Relaxed point defects in Ca2Rh3Ga9 (C2/c)

Each is one defect in a periodic cell, named by the atoms that it adds and removes. Nearby atoms may have rearranged, and its site needn't be the most stable one. Unless it was free, the lattice is the bulk crystal's, which may come from another functional.

One Ga vacancy (Ca12Ga53Rh18), relaxed in r2SCAN:
83
Lattice="6.4891 -11.1746 0.003 -12.9781 0 -0.006 -8.6478 0 -9.7072" pbc="T T T"
Rh -7.527 -9.242 -9.701
Rh -14.014 -5.513 -9.707
Rh -16.237 -1.953 -9.707
Rh -11.902 -1.88 -9.699
Rh -7.523 -1.865 -9.646
Ga -14.084 -8.123 -9.277
Ga -7.603 -4.351 -9.085
Ga -9.713 -0.668 -9.06
Ga -18.349 -0.605 -9.06
Ga -14.084 -0.618 -9.091
Ga -9.751 -8.135 -9.009
Ga -5.349 -8.069 -9.02
Ga -16.219 -4.404 -9.008
Ga -11.851 -4.336 -9.014
Ca -1.065 -10.553 -7.403
Ca -5.41 -10.568 -7.293
Ga -11.089 -9.807 -7.276
Ga -8.382 -9.804 -7.297
Ga -3.231 -8.406 -7.291
Ca -11.939 -6.853 -7.303
Ca -7.557 -6.847 -7.282
Ga -14.873 -6.085 -7.314
Ga -4.595 -6.061 -7.27
Ga -9.743 -4.696 -7.271
Ca -14.04 -3.118 -7.279
Ca -5.426 -3.104 -7.276
Ga -11.073 -2.34 -7.264
Ga -8.394 -2.341 -7.273
Ga -16.229 -0.968 -7.287
Ga -9.744 -8.117 -5.562
Ga -3.237 -4.406 -5.553
Ga -7.625 -4.331 -5.556
Ga -1.136 -8.05 -5.54
Ga -5.359 -8.036 -5.48
Ga -11.855 -4.33 -5.462
Ga -9.714 -0.662 -5.548
Ga -14.107 -0.594 -5.55
Ga -5.378 -0.606 -5.465
Rh -7.57 -9.296 -4.871
Rh 1.031 -9.247 -4.864
Rh -5.454 -5.494 -4.873
Rh -3.204 -9.381 -4.85
Rh -9.695 -5.667 -4.841
Rh -1.078 -5.583 -4.844
Rh -7.574 -1.871 -4.837
Rh -3.194 -1.937 -4.844
Rh -11.933 -1.766 -4.837
Ga -9.762 -10.571 -4.245
Ga -1.049 -10.583 -4.182
Ga -5.416 -10.458 -4.212
Ga -11.901 -6.788 -4.159
Ga -3.284 -6.844 -4.208
Ga -9.774 -3.108 -4.224
Ga -7.52 -6.856 -4.132
Ga -14.008 -3.111 -4.149
Ga -5.403 -3.049 -4.145
Ga 1.081 -10.221 -2.43
Ga -6.721 -8.817 -2.37
Ga -4.089 -8.809 -2.402
Ca -9.704 -8.077 -2.432
Ca -1.109 -8.081 -2.423
Ga -5.407 -6.44 -2.441
Ga -10.547 -5.112 -2.439
Ga -0.262 -5.109 -2.408
Ca -7.595 -4.33 -2.435
Ca -3.213 -4.335 -2.429
Ga -11.891 -2.764 -2.402
Ga -6.77 -1.376 -2.412
Ga -4.037 -1.38 -2.439
Ca -14.002 -0.564 -2.387
Ca -9.789 -0.554 -2.38
Ga 3.197 -10.588 -0.699
Ga -3.281 -6.845 -0.711
Ga 1.084 -6.792 -0.703
Ga -9.763 -3.124 -0.69
Ga -5.401 -3.061 -0.719
Ga -1.031 -10.59 -0.617
Ga -7.542 -6.83 -0.633
Ga -1.05 -3.122 -0.603
Rh 5.357 -9.379 -0.005
Rh -3.222 -9.326 -0.015
Rh -1.126 -5.671 -0.003
Rh 3.243 -5.6 -0.002
